Relaxed structures: P-6m2 WC(11-20) on Fm-3m CoSi2(111)

6 cells of WC(11-20) on 7 of CoSi2(111), with [1-10-3] along [2-31]; the film is strained by +1.2% and −1.3% in the plane and +0.1% along its normal. The learned potential PET-MAD placed the film on the substrate, for up to three pairs of terminations. DFT then relaxed up to 6 Å on each side of the interface, with the rest of the substrate held and the rest of the film rigid, and the same atoms of each slab alone.

The interface (48 C, 28 Co, 56 Si and 48 W atoms), relaxed in r2SCAN+rVV10:
180
Lattice="-1.8766 9.7513 0 -7.5065 -6.5009 0 0 0 35.84" pbc="T T F"
Si -7.512 -4.333 6.82
Si -5.635 -1.082 6.82
Si -1.882 -1.083 6.82
Si -7.512 2.168 6.82
Si -3.759 2.168 6.82
Si -5.635 5.418 6.82
Si -1.882 5.418 6.82
Co -5.634 -3.252 7.438
Co -7.511 -0.002 7.438
Co -3.757 -0.002 7.438
Co -0.004 -0.002 7.438
Co -5.634 3.248 7.438
Co -1.881 3.248 7.438
Co -3.757 6.499 7.438
Si -7.51 -2.167 8.214
Si -3.757 -2.167 8.214
Si -5.634 1.083 8.214
Si -1.881 1.083 8.214
Si -7.51 4.333 8.214
Si -3.757 4.333 8.214
Si -1.881 7.584 8.214
Si -5.633 -3.249 9.738
Si -7.509 0.002 9.738
Si -3.756 0.001 9.738
Si -0.003 0.001 9.738
Si -5.633 3.252 9.738
Si -1.879 3.252 9.738
Si -3.756 6.502 9.738
Co -7.513 -2.167 10.511
Co -3.76 -2.167 10.511
Co -5.637 1.084 10.511
Co -1.883 1.084 10.511
Co -7.513 4.334 10.511
Co -3.76 4.334 10.511
Co -1.883 7.585 10.511
Si -7.51 -4.333 11.278
Si -5.633 -1.083 11.278
Si -1.88 -1.083 11.278
Si -7.51 2.168 11.278
Si -3.757 2.168 11.278
Si -5.633 5.418 11.278
Si -1.88 5.418 11.278
Si -7.496 -2.155 12.795
Si -3.751 -2.175 12.8
Si -5.635 1.087 12.796
Si -1.858 1.119 12.799
Si -7.497 4.296 12.806
Si -3.77 4.37 12.808
Si -1.825 7.578 12.807
Co -1.834 -1.068 13.53
Co -7.455 -4.304 13.586
Co -5.633 -1.076 13.566
Co -3.772 2.209 13.563
Co -5.674 5.419 13.629
Co -1.845 5.413 13.58
Co -7.465 2.13 13.703
Si -3.736 0.011 14.194
Si -7.477 -6.472 14.271
Si -1.843 3.236 14.313
Si -3.737 6.512 14.267
Si -5.635 -3.194 14.404
Si -7.485 -0.028 14.431
Si -5.646 3.268 14.416
Si -1.767 -1.104 15.742
Si -5.655 -1.051 15.822
Si -3.81 2.114 15.775
Si -1.766 5.366 15.837
Si -7.416 -4.292 15.864
Si -5.772 5.472 15.888
Si -7.325 2.004 16.028
Co -3.765 0.015 16.424
Co -9.177 3.253 16.559
Co -3.757 6.459 16.558
Co -1.888 3.133 16.668
Si -3.738 4.319 16.692
Co -7.512 -0.237 16.894
Co -5.635 -3.102 16.953
Co -5.681 3.338 17.007
Si -3.619 -1.989 17.063
Si -1.823 0.828 17.169
Si -1.933 7.554 17.264
Si -7.687 -2.436 17.741
Si -7.496 4.532 17.709
Si -4.934 1.327 17.894
C -5.853 -3.132 18.928
C -7.628 -0.877 18.909
W -5.478 -0.95 18.91
C -5.88 4.367 18.932
W -7.499 -6.412 19.049
W -7.364 1.23 19.012
C -2.053 0.233 19.1
W -1.831 2.326 19.124
W -3.743 4.416 19.063
W -5.569 6.532 19.072
C -2.038 7.74 19.099
C -3.922 2.307 19.159
W -5.574 -4.772 20.407
W -7.419 -2.569 20.393
C -3.996 -1.526 20.411
W -1.818 -1.503 20.418
C -7.751 2.831 20.446
C -3.974 6.079 20.439
W -1.791 6.097 20.421
C -7.739 -4.743 20.465
C -5.862 0.648 20.452
W -3.678 0.659 20.466
W -5.568 2.823 20.461
C -2.11 3.954 20.471
W -7.433 -6.379 21.914
C -5.873 -3.135 21.864
W -3.682 -3.13 21.899
C -7.737 -0.961 21.873
W -5.555 -0.968 21.887
C -2.115 0.112 21.899
W -7.432 1.203 21.901
C -3.989 2.29 21.921
W -1.794 2.296 21.936
C -5.874 4.451 21.889
W -3.671 4.466 21.921
C -2.125 7.7 21.889
W -5.555 -4.755 23.34
W -7.426 -2.583 23.336
C -3.997 -1.512 23.35
W -1.803 -1.507 23.344
W -3.681 0.659 23.349
W -1.799 6.082 23.339
C -7.739 -4.752 23.364
C -5.871 0.654 23.354
C -7.748 2.828 23.356
W -5.558 2.827 23.351
C -2.111 3.917 23.364
C -3.993 6.08 23.356
W -7.433 -6.381 24.808
C -5.874 -3.135 24.803
W -3.68 -3.131 24.808
C -7.751 -0.968 24.803
W -5.556 -0.964 24.808
C -2.121 0.116 24.803
W -7.433 1.203 24.808
C -3.998 2.283 24.803
W -1.803 2.287 24.808
C -5.874 4.45 24.803
W -3.68 4.454 24.808
C -2.121 7.7 24.803
C -7.748 -4.758 26.251
W -5.55 -4.75 26.252
W -7.427 -2.583 26.252
C -3.995 -1.507 26.251
W -1.797 -1.5 26.252
C -5.872 0.66 26.251
W -3.673 0.667 26.252
C -7.748 2.826 26.251
W -5.55 2.834 26.252
C -2.118 3.91 26.251
C -3.995 6.077 26.251
W -1.797 6.085 26.252
C -5.862 -3.124 27.724
C -7.739 -0.957 27.724
C -2.109 0.127 27.724
C -3.985 2.294 27.724
C -5.862 4.461 27.724
C -2.109 7.711 27.724
W -7.428 -6.375 27.753
W -3.675 -3.124 27.753
W -5.552 -0.957 27.753
W -7.428 1.21 27.753
W -1.799 2.293 27.753
W -3.675 4.46 27.753
C -7.655 -4.678 29.02
C -3.902 -1.428 29.02
C -5.778 0.739 29.02
C -7.655 2.906 29.02
C -2.025 3.989 29.02
C -3.902 6.156 29.02
W -5.625 -4.811 29.056
W -7.502 -2.644 29.056
W -1.872 -1.561 29.056
W -3.748 0.606 29.056
W -5.625 2.773 29.056
W -1.872 6.023 29.056

The strained slab of P-6m2 WC(11-20) alone (48 C and 48 W atoms), relaxed in r2SCAN+rVV10:
96
Lattice="-1.8766 9.7513 0 -7.5065 -6.5009 0 0 0 23.04" pbc="T T F"
W -7.436 -6.403 6.533
W -3.683 -3.153 6.533
W -5.559 -0.986 6.533
W -7.436 1.181 6.533
W -1.806 2.265 6.533
W -3.683 4.432 6.533
C -5.714 -3.018 6.574
C -7.591 -0.851 6.574
C -1.961 0.232 6.574
C -3.837 2.399 6.574
C -5.714 4.566 6.574
C -1.961 7.817 6.574
C -7.672 -4.715 7.885
W -5.494 -4.719 7.878
W -7.37 -2.552 7.878
C -3.919 -1.464 7.885
W -1.74 -1.469 7.878
C -5.795 0.703 7.885
W -3.617 0.698 7.878
C -7.672 2.87 7.885
W -5.494 2.865 7.878
C -2.042 3.953 7.885
C -3.919 6.12 7.885
W -1.74 6.116 7.878
W -7.368 -6.346 9.351
C -5.809 -3.099 9.35
W -3.615 -3.096 9.351
C -7.686 -0.932 9.35
W -5.492 -0.929 9.351
C -2.056 0.151 9.35
W -7.368 1.238 9.351
C -3.932 2.318 9.35
W -1.738 2.322 9.351
C -5.809 4.485 9.35
W -3.615 4.489 9.351
C -2.056 7.736 9.35
C -7.685 -4.726 10.803
W -5.497 -4.725 10.793
W -7.373 -2.558 10.793
C -3.932 -1.476 10.803
W -1.744 -1.474 10.793
C -5.809 0.691 10.803
W -3.62 0.692 10.793
C -7.685 2.858 10.803
W -5.497 2.859 10.793
C -2.055 3.941 10.803
C -3.932 6.108 10.803
W -1.744 6.11 10.793
C -5.813 -3.103 12.25
C -7.689 -0.936 12.25
C -2.059 0.147 12.25
C -3.936 2.314 12.25
C -5.813 4.481 12.25
C -2.059 7.731 12.25
W -7.372 -6.35 12.254
W -3.618 -3.099 12.254
W -5.495 -0.932 12.254
W -7.372 1.235 12.254
W -1.742 2.318 12.254
W -3.618 4.485 12.254
C -7.687 -4.726 13.698
W -5.489 -4.719 13.698
W -7.365 -2.552 13.698
C -3.934 -1.476 13.698
W -1.735 -1.468 13.698
C -5.81 0.691 13.698
W -3.612 0.699 13.698
C -7.687 2.858 13.698
W -5.489 2.866 13.698
C -2.057 3.941 13.698
C -3.934 6.108 13.698
W -1.735 6.116 13.698
W -7.367 -6.343 15.2
C -5.801 -3.092 15.171
W -3.614 -3.093 15.2
C -7.677 -0.925 15.171
W -5.491 -0.926 15.2
C -2.047 0.158 15.171
W -7.367 1.241 15.2
C -3.924 2.325 15.171
W -1.737 2.325 15.2
C -5.801 4.492 15.171
W -3.614 4.492 15.2
C -2.047 7.743 15.171
W -5.564 -4.78 16.502
C -7.593 -4.647 16.467
W -7.44 -2.613 16.502
W -1.81 -1.53 16.502
C -3.84 -1.397 16.467
W -3.687 0.637 16.502
C -5.717 0.77 16.467
W -5.564 2.804 16.502
C -7.593 2.937 16.467
C -1.964 4.021 16.467
W -1.81 6.055 16.502
C -3.84 6.188 16.467
